Computed properties of Rb2Cu2TeSe (Amm2)

This crystal was built from Cs2Cu2SSe (Amm2; itself a constructed crystal) by replacing Cs by Rb, then replacing S by Te.

The geometry is from r2SCAN (our DFT code, 500 eV cutoff) under symmetry constraints. Single-point runs followed with the hybrid HSE06 (VASP). Values from PBEsol (our DFT code) and the machine-learned potential MACE-MPA-0 follow a separate relaxation.

Computing times, on virtual CPUs of a shared AMD EPYC server
Method | k-points | One run
r2SCAN (our DFT code) | 5×6×6 | 84 s on 1 CPU
PBEsol (our DFT code) | 5×6×6 | 46 s on 1 CPU
r2SCAN+D3(BJ) (our DFT code) | 5×6×6 | 39 s on 1 CPU
TASK (GPAW) | 5×6×6 | not given
HSE06 (VASP) | 3×3×3 | not given
HISS (our DFT code) | 3×3×3 | 52 s on 1 CPU
MACE-MPA-0 | n/a | under 1 s on 1 CPU
One run is the wall time to compute the 6-atom cell from scratch, at fixed geometry with those k-points, plus any analysis of its bands, orbitals and charges, which differs between methods.

Spin-orbit coupling is left out of the properties listed below, though the crystal holds Te.

The crystal is orthorhombic (Amm2). Its primitive cell in POSCAR format:
Rb2Cu2TeSe
1.0
5.1036 0 0
0 2.6866 7.7897
0 -2.6866 7.7897
Te Cu Se Rb
1 2 1 2
Direct
0.5 0.4859 0.4859
0.7515 0.3523 0.3523
0.2485 0.3523 0.3523
0 0.2313 0.2313
0 0.0066 0.0066
0.5 0.7226 0.7226

Property | Method and value
Band gap (eV) | r2SCAN gives 1.67, HSE06 gives 2.48, PBEsol gives 1.32
Formation energy (eV/atom) | r2SCAN gives −0.750, PBEsol gives −0.572, MACE-MPA-0 gives −0.642
Volume per atom (Å³) | r2SCAN gives 35.60, PBEsol gives 34.47, MACE-MPA-0 gives 36.40
Bulk modulus (GPa) | PBEsol gives 15, MACE-MPA-0 gives 14
Harmonic-mean electron mass (m_e) | r2SCAN gives 0.353, PBEsol gives 0.316
Harmonic-mean hole mass (m_e) | PBEsol gives 0.49
Mean electronic permittivity | r2SCAN gives 4.30, PBEsol gives 4.91
Shear modulus (GPa) | PBEsol gives 7, MACE-MPA-0 gives 6
Debye temperature from elasticity (K) | PBEsol gives 130, MACE-MPA-0 gives 126
Highest TO phonon at Γ (cm⁻¹) | r2SCAN gives 315, PBEsol gives 322, MACE-MPA-0 gives 303

At 0 K, r2SCAN finds a vibration that is very soft or unstable.